Relaxed surfaces of MgCdZn2Te4 (I-42m)

Miller indices refer to the conventional cell with roughly a = 6.3 Å, c = 12.9 Å. A slab's termination, or an adsorbate's site, needn't be the most stable one. Unless it was free, the lattice is the bulk crystal's, which may come from another functional.

A (102) slab (5 Cd, 5 Mg, 20 Te and 10 Zn atoms), relaxed in r2SCAN+rVV10:
40
Lattice="6.2489 0 0 0 17.8067 0 0 0 23.4692" pbc="T T F"
Te 4.743 2.187 7.025
Te 4.78 11.116 6.987
Te 4.536 6.871 7.161
Te 4.55 15.75 7.191
Cd 5.897 4.564 7.809
Zn 5.895 8.955 7.848
Mg 5.913 13.465 7.77
Zn 5.891 0.04 7.874
Te 1.704 0.021 9.441
Mg 3.275 2.315 9.369
Cd 3.31 11.23 9.376
Zn 3.263 6.776 9.455
Te 1.675 8.921 9.459
Zn 3.266 15.662 9.477
Te 1.725 4.614 9.622
Te 1.676 13.533 9.597
Cd 0.093 0.132 11.735
Zn 0.112 4.588 11.729
Te 4.793 6.746 11.657
Mg 0.119 9.035 11.735
Zn 0.112 13.483 11.74
Te 4.746 15.612 11.707
Te 4.746 2.459 11.762
Te 4.793 11.325 11.812
Te 1.725 13.456 13.848
Te 1.676 4.538 13.872
Te 1.704 0.243 14.028
Zn 3.266 2.408 13.992
Te 1.675 9.15 14.01
Zn 3.263 11.294 14.014
Cd 3.31 6.84 14.093
Mg 3.275 15.755 14.1
Zn 5.891 0.223 15.595
Zn 5.895 9.115 15.621
Mg 5.913 4.606 15.699
Cd 5.897 13.507 15.66
Te 4.55 2.32 16.278
Te 4.536 11.2 16.308
Te 4.743 15.883 16.445
Te 4.78 6.954 16.482

A (110) slab (3 Cd, 3 Mg, 12 Te and 6 Zn atoms), relaxed in r2SCAN+rVV10 with the first 8 atoms held:
24
Lattice="7.7295 0 0 -2.6777 7.2509 0 0 0 25.4536" pbc="T T F"
Zn 3.865 0 11.636
Te 3.92 2.654 11.609
Zn -1.339 3.625 11.636
Te -1.284 6.28 11.663
Mg 0 0 13.845
Te -0.147 2.762 13.845
Cd 2.526 3.625 13.845
Te 2.41 6.432 13.845
Te 3.863 2.694 7.002
Te -1.327 6.31 6.967
Zn 3.525 0.236 7.78
Zn 6.051 3.862 7.78
Mg 2.596 3.576 9.307
Cd -2.599 7.196 9.31
Te -0.06 2.766 9.485
Te 2.437 6.349 9.485
Te -1.263 6.265 16.014
Te 3.94 2.64 16.077
Zn -1.29 3.593 16.123
Zn 1.235 7.216 16.123
Cd 7.367 0.253 17.721
Mg 2.169 3.874 17.742
Te -0.258 2.9 18.428
Te 2.242 6.488 18.428

A (001) slab (2 Cd, 2 Mg, 8 Te and 4 Zn atoms), relaxed in r2SCAN+rVV10:
16
Lattice="6.2489 0 0 0 6.2489 0 0 0 27.0641" pbc="T T F"
Te 4.532 1.381 8.594
Zn 0 3.124 8.593
Te 1.717 4.868 8.594
Mg 0 0 10.33
Cd 3.124 3.124 10.363
Te 1.52 1.553 12.059
Te 4.729 4.696 12.059
Zn 3.124 0 13.5
Zn 0 3.124 13.564
Te 4.644 1.571 15.005
Te 1.605 4.678 15.005
Cd 0 0 16.701
Mg 3.124 3.124 16.734
Zn 3.124 0 18.471
Te 1.408 1.743 18.47
Te 4.841 4.505 18.47
